Relaxed structures from a DFT study of the gas-phase reaction Mo(CO)5 + SiH3NHSiH3 → MoH(N(SiH3)2)(CO)5; second reactant: a molecular model of an imide bridge, surface modeled: silicon nitride

They can include metastable forms and fragments. Learned potentials proposed many of the starting structures.

A free molecule (5 C, 7 H, 1 Mo, 1 N, 5 O and 2 Si atoms, singlet), relaxed in ωB97X-D3(BJ):
21
pbc="F F F"
Mo 0.649 0.71 -0.215
C 2.036 2.134 0.258
O 2.81 2.929 0.511
C 0.598 0.443 1.925
O 0.503 0.232 3.03
C 2.19 -0.663 -0.42
O 3.112 -1.312 -0.57
C -0.82 2.173 -0.135
O -1.53 3.061 -0.133
C 1.148 1.419 -1.99
O 1.484 1.877 -3.001
H 0.197 0.398 -1.912
Si -0.236 -2.462 0.179
H 0.369 -2.85 -1.13
H -1.336 -3.418 0.484
H 0.842 -2.664 1.198
N -0.783 -0.849 0.183
Si -2.416 -0.409 0.381
H -3.276 -1.591 0.661
H -2.578 0.554 1.515
H -2.963 0.289 -0.821

The reactants' complex (5 C, 7 H, 1 Mo, 1 N, 5 O and 2 Si atoms, singlet), relaxed in ωB97X-D3(BJ):
21
pbc="F F F"
Mo -0.892 -0.607 -0.281
C -2.375 -1.597 -1.124
O -3.244 -2.176 -1.608
C -0.591 -2.244 0.924
O -0.472 -3.19 1.555
C -1.316 0.905 -1.595
O -1.629 1.681 -2.375
C 0.314 -1.437 -1.712
O 0.894 -1.948 -2.556
C -2.263 0.158 1.045
O -3.075 0.556 1.744
Si 2.362 -0.21 0.42
H 3.469 0.361 1.235
H 2.297 -1.669 0.653
H 2.585 0.124 -1.002
N 0.834 0.535 0.89
H 0.624 0.338 1.865
Si 0.644 2.255 0.549
H -0.733 2.679 0.878
H 1.602 3.038 1.376
H 0.967 2.449 -0.88
